Relaxed structures: Pm-3m CsPbBr3(100) on R-3c Al2O3(0001)

3 cells of CsPbBr3(100) on 5 of Al2O3(0001), with [011] along [10-10]; the film is strained by −1.1% and −4.8% in the plane and +1.2% along its normal. The learned potential PET-MAD placed the film on the substrate, for up to three pairs of terminations. DFT then relaxed up to 6 Å on each side of the interface, with the rest of the substrate held and the rest of the film rigid, and the same atoms of each slab alone.

The interface (80 Al, 36 Br, 12 Cs, 120 O and 12 Pb atoms), relaxed in r2SCAN+rVV10:
260
Lattice="0 8.2256 0 -11.8726 -4.1128 0 0 0 53.76" pbc="T T F"
Al -7.123 -1.37 7.459
Al -9.498 2.742 7.459
Al -4.748 2.742 7.459
Al 0.001 2.742 7.459
Al -2.374 6.855 7.459
O -11.069 -2.845 7.652
O -8.802 -1.332 7.651
O -4.053 -1.332 7.651
O -10.998 0.062 7.652
O -6.249 0.062 7.652
O -1.5 0.062 7.652
O -8.694 1.268 7.652
O -3.945 1.268 7.652
O -11.176 2.781 7.651
O -6.427 2.781 7.651
O -1.678 2.781 7.651
O -8.623 4.175 7.652
O -3.874 4.175 7.652
O -6.32 5.381 7.652
O -1.571 5.381 7.652
Al -9.498 -2.743 8.534
Al -7.123 1.37 8.534
Al -2.374 1.37 8.534
Al -4.749 5.483 8.534
Al 0 5.483 8.534
Al -9.498 0 8.798
Al -4.749 0 8.798
Al 0 0 8.798
Al -7.123 4.112 8.798
Al -2.374 4.112 8.798
O -8.02 -2.742 9.799
O -10.239 -1.463 9.798
O -5.489 -1.463 9.798
O -7.861 0.089 9.799
O -3.112 0.089 9.799
O -10.395 1.371 9.799
O -5.646 1.371 9.799
O -0.896 1.371 9.799
O -7.864 2.649 9.798
O -3.115 2.649 9.798
O -10.235 4.202 9.799
O -5.486 4.202 9.799
O -0.737 4.202 9.799
O -3.271 5.484 9.799
O -0.74 6.762 9.798
Al -7.123 -1.372 10.673
Al -9.498 2.741 10.673
Al -4.749 2.741 10.673
Al 0 2.741 10.673
Al -2.374 6.854 10.673
Al -9.498 -2.742 11.13
Al -7.124 1.371 11.13
Al -2.375 1.371 11.13
Al -4.749 5.484 11.13
Al 0 5.484 11.13
O -11.145 -2.631 11.976
O -8.578 -1.371 11.976
O -11.145 -0.111 11.976
O -6.396 -0.111 11.976
O -1.647 -0.111 11.976
O -8.771 1.482 11.976
O -4.022 1.482 11.976
O -10.953 2.742 11.976
O -6.203 2.742 11.976
O -1.454 2.742 11.976
O -8.771 4.001 11.976
O -4.022 4.001 11.976
O -6.396 5.595 11.976
O -1.647 5.595 11.976
O -3.829 6.855 11.976
Al -9.498 0 12.814
Al -4.749 0 12.814
Al 0 0 12.814
Al -7.124 4.113 12.814
Al -2.374 4.113 12.814
Al -7.124 -1.371 13.296
Al -9.498 2.742 13.296
Al -4.749 2.742 13.296
Al 0 2.742 13.296
Al -2.374 6.855 13.296
O -10.225 -1.259 14.134
O -5.476 -1.259 14.134
O -8.044 0 14.134
O -3.295 0 14.134
O -10.225 1.26 14.134
O -5.476 1.26 14.134
O -0.727 1.259 14.134
O -7.851 2.853 14.134
O -3.102 2.853 14.134
O -10.418 4.113 14.134
O -5.669 4.113 14.134
O -0.92 4.113 14.134
O -7.851 5.372 14.134
O -3.102 5.372 14.134
O -0.727 6.966 14.134
Al -9.498 -2.742 14.972
Al -7.124 1.371 14.972
Al -2.374 1.371 14.972
Al -4.749 5.484 14.972
Al 0 5.484 14.972
Al -9.498 0 15.455
Al -4.749 0 15.455
Al 0 0 15.455
Al -7.124 4.113 15.455
Al -2.374 4.113 15.455
O -10.953 -2.742 16.293
O -8.771 -1.482 16.293
O -11.145 0.111 16.293
O -6.396 0.111 16.293
O -1.647 0.111 16.293
O -8.578 1.371 16.293
O -3.829 1.371 16.293
O -11.145 2.631 16.293
O -6.396 2.63 16.293
O -1.647 2.631 16.293
O -8.771 4.224 16.293
O -4.022 4.224 16.293
O -6.203 5.484 16.293
O -1.454 5.484 16.293
O -4.022 6.743 16.293
Al -7.124 -1.371 17.131
Al -9.498 2.742 17.131
Al -4.749 2.742 17.131
Al 0 2.742 17.131
Al -2.374 6.855 17.131
Al -9.498 -2.742 17.614
Al -7.124 1.371 17.614
Al -2.374 1.371 17.614
Al -4.749 5.484 17.614
Al 0 5.484 17.614
O -7.851 -2.631 18.452
O -10.418 -1.371 18.452
O -5.669 -1.371 18.452
O -7.851 -0.111 18.452
O -3.102 -0.111 18.452
O -10.225 1.482 18.452
O -5.476 1.482 18.452
O -0.727 1.482 18.452
O -8.044 2.742 18.452
O -3.295 2.742 18.452
O -10.225 4.001 18.452
O -5.476 4.001 18.452
O -0.727 4.001 18.452
O -3.102 5.595 18.452
O -0.92 6.855 18.452
Al -9.497 -0.002 19.31
Al -4.768 0.036 19.32
Al -11.832 4.11 19.321
Al -7.128 4.115 19.293
Al -2.389 4.083 19.282
Al -2.374 6.854 19.618
Al -11.866 -1.375 19.787
Al -7.131 -1.372 19.783
Al -9.484 2.724 19.787
Al -4.761 2.756 19.788
O -11.148 -2.878 20.644
O -8.784 -1.292 20.632
O -10.979 -0.003 20.635
O -6.192 0.013 20.64
O -8.757 1.24 20.624
O -4.021 1.285 20.627
O -6.401 2.826 20.611
O -1.648 2.863 20.61
O -8.61 4.115 20.611
O -3.838 4.148 20.6
O -6.383 5.388 20.608
O -3.906 -1.296 20.696
O -1.547 -0.075 20.712
O -11.141 2.842 20.65
O -1.653 5.491 20.673
Al -9.494 -2.766 21.622
Al -11.823 1.368 21.646
Al -7.134 1.366 21.632
Al -2.397 1.429 21.703
Al -4.801 5.485 21.66
Al -9.486 -0.044 21.926
Al -7.135 4.087 21.877
Al -2.399 4.119 21.858
Al -4.773 0.071 21.972
Al -11.842 4.117 21.988
Al -2.41 6.931 22.088
O -3.169 0.116 22.749
O -7.83 2.673 22.715
O -5.566 4.227 22.74
O -8.027 5.391 22.744
O -3.21 5.491 22.746
O -10.243 -1.458 22.809
O -5.485 -1.379 22.757
O -7.891 0.048 22.795
O -10.37 1.275 22.784
O -0.841 1.361 22.766
O -3.083 2.756 22.762
O -0.836 4.244 22.761
O -0.781 6.801 22.785
O -5.586 1.397 22.892
O -10.277 4.118 22.898
Al -7.135 -1.454 23.224
Al -9.438 2.62 23.277
Al -0.044 2.8 23.26
Al -4.704 2.861 23.294
Pb -1.857 5.681 24.821
Pb -10.004 -3.078 25.31
Pb -6.094 0.871 25.448
Br -7.256 -1.846 25.631
Br -8.905 2.363 25.634
Br -0.175 3.154 25.675
Br -4.402 3.294 25.658
Br -3.895 -0.74 26.23
Br -0.265 7.616 26.367
Br -9.694 -2.708 28.332
Br -6.428 1.3 28.357
Br -2.132 4.96 28.399
Cs -10.257 1.114 28.744
Cs -2.199 1.291 28.66
Cs -5.885 5.233 28.736
Pb -10.052 -2.969 31.334
Br -8.073 -0.913 31.334
Br -4.115 -0.913 31.334
Pb -6.094 1.144 31.334
Br -8.073 3.2 31.334
Br -4.115 3.2 31.334
Br -0.158 3.2 31.334
Pb -2.137 5.257 31.334
Br -0.158 7.313 31.334
Br -10.052 -2.969 34.309
Cs -10.052 1.144 34.309
Br -6.094 1.144 34.309
Cs -2.137 1.144 34.309
Cs -6.094 5.257 34.309
Br -2.137 5.257 34.309
Pb -10.052 -2.969 37.283
Br -8.073 -0.913 37.283
Br -4.115 -0.913 37.283
Pb -6.094 1.144 37.283
Br -8.073 3.2 37.283
Br -4.115 3.2 37.283
Br -0.158 3.2 37.283
Pb -2.137 5.257 37.283
Br -0.158 7.313 37.283
Br -10.052 -2.969 40.258
Cs -10.052 1.144 40.258
Br -6.094 1.144 40.258
Cs -2.137 1.144 40.258
Cs -6.094 5.257 40.258
Br -2.137 5.257 40.258
Br -8.082 -0.895 43.091
Br -4.133 -0.925 43.093
Br -8.09 3.188 43.093
Br -4.124 3.218 43.091
Br -0.175 3.188 43.093
Br -0.167 7.33 43.091
Pb -10.05 -2.961 43.356
Pb -6.093 1.152 43.356
Pb -2.135 5.265 43.356
Cs -10.055 1.146 45.647
Cs -2.139 1.146 45.647
Cs -6.097 5.259 45.647
Br -10.065 -2.966 46.284
Br -6.108 1.147 46.284
Br -2.15 5.259 46.284

The strained slab of Pm-3m CsPbBr3(100) alone (36 Br, 12 Cs and 12 Pb atoms), relaxed in r2SCAN+rVV10:
60
Lattice="0 8.2256 0 -11.8726 -4.1128 0 0 0 34.56" pbc="T T F"
Br -7.568 -1.547 6.835
Br -8.63 2.533 6.803
Pb -10.014 -3.094 6.924
Pb -6.156 1.038 6.894
Pb -2.141 5.282 6.997
Br -4.35 3.356 7.139
Br -0.008 3.275 7.235
Br -3.989 -0.792 7.715
Br -0.271 7.386 7.815
Br -9.71 -2.886 9.769
Br -6.398 1.251 9.754
Br -2.19 4.912 9.841
Cs -10.108 1.07 9.937
Cs -6.013 5.225 9.921
Cs -2.157 1.276 9.995
Pb -10.06 -2.98 12.808
Br -8.082 -0.923 12.808
Br -4.124 -0.923 12.808
Pb -6.103 1.133 12.808
Br -8.082 3.189 12.808
Br -4.124 3.189 12.808
Br -0.167 3.189 12.808
Pb -2.145 5.246 12.808
Br -0.167 7.302 12.808
Br -10.06 -2.98 15.782
Cs -10.06 1.133 15.782
Br -6.103 1.133 15.782
Cs -2.145 1.133 15.782
Cs -6.103 5.246 15.782
Br -2.145 5.246 15.782
Pb -10.06 -2.98 18.757
Br -8.082 -0.923 18.757
Br -4.124 -0.923 18.757
Pb -6.103 1.133 18.757
Br -8.082 3.189 18.757
Br -4.124 3.189 18.757
Br -0.167 3.189 18.757
Pb -2.145 5.246 18.757
Br -0.167 7.302 18.757
Br -10.06 -2.98 21.731
Cs -10.06 1.133 21.731
Br -6.103 1.133 21.731
Cs -2.145 1.133 21.731
Cs -6.103 5.246 21.731
Br -2.145 5.246 21.731
Br -8.09 -0.906 24.564
Br -4.141 -0.936 24.566
Br -8.099 3.177 24.566
Br -4.133 3.207 24.564
Br -0.184 3.177 24.566
Br -0.175 7.32 24.564
Pb -10.059 -2.971 24.829
Pb -6.101 1.141 24.829
Pb -2.144 5.254 24.829
Cs -10.063 1.135 27.12
Cs -2.148 1.135 27.12
Cs -6.106 5.248 27.12
Br -10.074 -2.977 27.757
Br -6.117 1.136 27.757
Br -2.159 5.248 27.757

The interface (80 Al, 36 Br, 12 Cs, 120 O and 12 Pb atoms), relaxed in r2SCAN+rVV10:
260
Lattice="0 8.2256 0 -11.8726 -4.1128 0 0 0 53.76" pbc="T T F"
Al -7.123 -1.37 7.43
Al -9.498 2.742 7.43
Al -4.748 2.742 7.43
Al 0.001 2.742 7.43
Al -2.374 6.855 7.43
O -11.069 -2.845 7.623
O -8.802 -1.332 7.622
O -4.053 -1.332 7.622
O -10.998 0.062 7.623
O -6.249 0.062 7.623
O -1.5 0.062 7.623
O -8.694 1.268 7.623
O -3.945 1.268 7.623
O -11.176 2.781 7.622
O -6.427 2.781 7.622
O -1.678 2.781 7.622
O -8.623 4.175 7.623
O -3.874 4.175 7.623
O -6.32 5.381 7.623
O -1.571 5.381 7.623
Al -9.498 -2.743 8.505
Al -7.123 1.37 8.505
Al -2.374 1.37 8.505
Al -4.749 5.483 8.505
Al 0 5.483 8.505
Al -9.498 0 8.769
Al -4.749 0 8.769
Al 0 0 8.769
Al -7.123 4.112 8.769
Al -2.374 4.112 8.769
O -8.02 -2.742 9.77
O -10.239 -1.463 9.769
O -5.489 -1.463 9.769
O -7.861 0.089 9.769
O -3.112 0.089 9.769
O -10.395 1.371 9.77
O -5.646 1.371 9.77
O -0.896 1.371 9.77
O -7.864 2.649 9.769
O -3.115 2.649 9.769
O -10.235 4.202 9.769
O -5.486 4.202 9.769
O -0.737 4.202 9.769
O -3.271 5.484 9.77
O -0.74 6.762 9.769
Al -7.123 -1.372 10.644
Al -9.498 2.741 10.644
Al -4.749 2.741 10.644
Al 0 2.741 10.644
Al -2.374 6.854 10.644
Al -9.498 -2.742 11.101
Al -7.124 1.371 11.101
Al -2.375 1.371 11.101
Al -4.749 5.484 11.101
Al 0 5.484 11.101
O -11.145 -2.631 11.947
O -8.578 -1.371 11.947
O -11.145 -0.111 11.947
O -6.396 -0.111 11.947
O -1.647 -0.111 11.947
O -8.771 1.482 11.947
O -4.022 1.482 11.947
O -10.953 2.742 11.947
O -6.203 2.742 11.947
O -1.454 2.742 11.947
O -8.771 4.001 11.947
O -4.022 4.001 11.947
O -6.396 5.595 11.947
O -1.647 5.595 11.947
O -3.829 6.855 11.947
Al -9.498 0 12.784
Al -4.749 0 12.784
Al 0 0 12.784
Al -7.124 4.113 12.784
Al -2.374 4.113 12.784
Al -7.124 -1.371 13.267
Al -9.498 2.742 13.267
Al -4.749 2.742 13.267
Al 0 2.742 13.267
Al -2.374 6.855 13.267
O -10.225 -1.259 14.105
O -5.476 -1.259 14.105
O -8.044 0 14.105
O -3.295 0 14.105
O -10.225 1.26 14.105
O -5.476 1.26 14.105
O -0.727 1.259 14.105
O -7.851 2.853 14.105
O -3.102 2.853 14.105
O -10.418 4.113 14.105
O -5.669 4.113 14.105
O -0.92 4.113 14.105
O -7.851 5.372 14.105
O -3.102 5.372 14.105
O -0.727 6.966 14.105
Al -9.498 -2.742 14.943
Al -7.124 1.371 14.943
Al -2.374 1.371 14.943
Al -4.749 5.484 14.943
Al 0 5.484 14.943
Al -9.498 0 15.426
Al -4.749 0 15.426
Al 0 0 15.426
Al -7.124 4.113 15.426
Al -2.374 4.113 15.426
O -10.953 -2.742 16.264
O -8.771 -1.482 16.264
O -11.145 0.111 16.264
O -6.396 0.111 16.264
O -1.647 0.111 16.264
O -8.578 1.371 16.264
O -3.829 1.371 16.264
O -11.145 2.631 16.264
O -6.396 2.63 16.264
O -1.647 2.631 16.264
O -8.771 4.224 16.264
O -4.022 4.224 16.264
O -6.203 5.484 16.264
O -1.454 5.484 16.264
O -4.022 6.743 16.264
Al -7.124 -1.371 17.102
Al -9.498 2.742 17.102
Al -4.749 2.742 17.102
Al 0 2.742 17.102
Al -2.374 6.855 17.102
Al -9.498 -2.742 17.585
Al -7.124 1.371 17.585
Al -2.374 1.371 17.585
Al -4.749 5.484 17.585
Al 0 5.484 17.585
O -7.851 -2.631 18.423
O -10.418 -1.371 18.423
O -5.669 -1.371 18.423
O -7.851 -0.111 18.423
O -3.102 -0.111 18.423
O -10.225 1.482 18.423
O -5.476 1.482 18.423
O -0.727 1.482 18.423
O -8.044 2.742 18.423
O -3.295 2.742 18.423
O -10.225 4.001 18.423
O -5.476 4.001 18.423
O -0.727 4.001 18.423
O -3.102 5.595 18.423
O -0.92 6.855 18.423
Al -9.464 0.003 19.284
Al -4.77 -0.029 19.3
Al -7.138 4.143 19.278
Al -2.365 4.136 19.298
Al -0.016 8.2 19.286
Al -11.863 -1.368 19.62
Al -4.752 2.735 19.62
Al -7.122 -1.367 19.772
Al -9.496 2.747 19.768
Al -2.381 6.858 19.771
O -8.773 -1.268 20.586
O -4.03 -1.253 20.605
O -6.21 0.011 20.598
O -1.471 0.012 20.589
O -8.767 1.263 20.596
O -11.159 2.854 20.587
O -3.881 4.034 20.643
O -8.562 4.122 20.588
O -6.374 5.374 20.58
O -1.655 5.361 20.585
O -11.161 -2.729 20.674
O -11.037 -0.046 20.667
O -4.02 1.357 20.681
O -6.287 2.8 20.673
O -1.539 2.813 20.661
Al -9.447 -2.724 21.669
Al -7.135 1.341 21.678
Al -2.357 1.306 21.671
Al -4.779 5.521 21.659
Al -0.011 5.518 21.666
Al -9.465 0.021 21.9
Al -7.139 4.143 21.896
Al -2.36 4.136 21.936
Al -0.003 8.193 21.921
Al -4.765 -0.039 21.954
Al -11.857 -1.386 22.167
Al -4.749 2.725 22.171
O -10.212 -1.388 22.737
O -3.096 2.688 22.718
O -10.275 4.203 22.689
O -5.534 4.181 22.713
O -3.257 5.44 22.715
O -5.496 -1.423 22.783
O -3.155 0.037 22.802
O -7.918 0.086 22.77
O -5.6 1.331 22.761
O -0.85 1.328 22.752
O -10.343 1.356 22.752
O -7.844 2.72 22.754
O -0.769 4.178 22.755
O -7.96 5.46 22.78
O -0.743 6.807 22.76
Al -9.498 2.784 23.248
Al -7.133 -1.345 23.316
Al -2.382 6.786 23.31
Cs -2.391 1.696 25.295
Cs -10.859 -0.18 25.378
Cs -6.177 3.539 25.443
Br -7.248 -1.259 25.713
Br -9.618 3.012 25.652
Br -2.318 6.415 25.698
Br -4.336 2.261 28.446
Br -0.487 2.356 28.448
Pb -6.49 0.2 28.497
Pb -10.295 4.346 28.503
Pb -2.456 4.561 28.545
Br -8.223 2.463 29.093
Br -4.563 6.387 29.091
Br -0.378 6.427 29.116
Br -8.529 -1.673 29.177
Cs -10.375 0.307 31.463
Br -6.417 0.307 31.463
Cs -2.46 0.307 31.463
Br -10.375 4.42 31.463
Cs -6.417 4.42 31.463
Br -2.46 4.42 31.463
Br -8.396 -1.749 34.438
Pb -6.417 0.307 34.438
Br -8.396 2.364 34.438
Br -4.439 2.363 34.438
Br -0.481 2.364 34.438
Pb -10.375 4.42 34.438
Pb -2.46 4.42 34.438
Br -4.439 6.476 34.438
Br -0.481 6.476 34.438
Cs -10.375 0.307 37.412
Br -6.417 0.307 37.412
Cs -2.46 0.307 37.412
Br -10.375 4.42 37.412
Cs -6.417 4.42 37.412
Br -2.46 4.42 37.412
Br -8.396 -1.749 40.387
Pb -6.417 0.307 40.387
Br -8.396 2.364 40.387
Br -4.439 2.363 40.387
Br -0.481 2.364 40.387
Pb -10.375 4.42 40.387
Pb -2.46 4.42 40.387
Br -4.439 6.476 40.387
Br -0.481 6.476 40.387
Cs -10.368 0.301 43.304
Cs -2.453 0.301 43.304
Cs -6.41 4.414 43.304
Br -6.421 0.304 43.397
Br -10.379 4.417 43.397
Br -2.464 4.417 43.397
Br -8.388 -1.742 45.826
Br -8.399 2.362 45.834
Br -4.43 2.37 45.826
Br -0.484 2.362 45.834
Br -4.442 6.475 45.834
Br -0.473 6.483 45.826
Pb -6.41 0.317 46.292
Pb -10.367 4.43 46.292
Pb -2.452 4.43 46.292

The strained slab of Pm-3m CsPbBr3(100) alone (36 Br, 12 Cs and 12 Pb atoms), relaxed in r2SCAN+rVV10:
60
Lattice="0 8.2256 0 -11.8726 -4.1128 0 0 0 34.56" pbc="T T F"
Br -6.761 -0.027 6.845
Br -2.27 4.545 6.843
Br -10.341 4.339 6.869
Cs -10.434 0.251 7.156
Cs -6.338 4.502 7.155
Cs -2.186 -0.108 7.386
Br -4.329 2.138 9.094
Pb -6.489 0.28 9.758
Pb -2.457 4.273 9.797
Pb -10.303 4.372 9.843
Br -4.635 6.239 9.931
Br -8.956 -1.254 10.011
Br -7.828 2.884 9.966
Br -0.12 6.066 9.963
Br -0.817 1.898 10.069
Cs -10.38 0.293 12.896
Br -6.423 0.293 12.896
Cs -2.465 0.293 12.896
Br -10.38 4.405 12.896
Cs -6.423 4.405 12.896
Br -2.465 4.405 12.896
Br -8.402 -1.764 15.87
Pb -6.423 0.293 15.87
Br -8.402 2.349 15.87
Br -4.444 2.349 15.87
Br -0.487 2.349 15.87
Pb -10.38 4.405 15.87
Pb -2.465 4.405 15.87
Br -4.444 6.462 15.87
Br -0.487 6.462 15.87
Cs -10.38 0.293 18.845
Br -6.423 0.293 18.845
Cs -2.465 0.293 18.845
Br -10.38 4.405 18.845
Cs -6.423 4.405 18.845
Br -2.465 4.405 18.845
Br -8.402 -1.764 21.819
Pb -6.423 0.293 21.819
Br -8.402 2.349 21.819
Br -4.444 2.349 21.819
Br -0.487 2.349 21.819
Pb -10.38 4.405 21.819
Pb -2.465 4.405 21.819
Br -4.444 6.462 21.819
Br -0.487 6.462 21.819
Cs -10.374 0.287 24.737
Cs -2.459 0.287 24.737
Cs -6.416 4.4 24.737
Br -6.427 0.289 24.83
Br -10.384 4.402 24.83
Br -2.469 4.402 24.83
Br -8.393 -1.757 27.259
Br -8.405 2.348 27.267
Br -0.49 2.348 27.267
Br -4.436 2.356 27.259
Br -4.447 6.46 27.267
Br -0.478 6.469 27.259
Pb -6.415 0.302 27.724
Pb -10.373 4.415 27.724
Pb -2.458 4.415 27.724
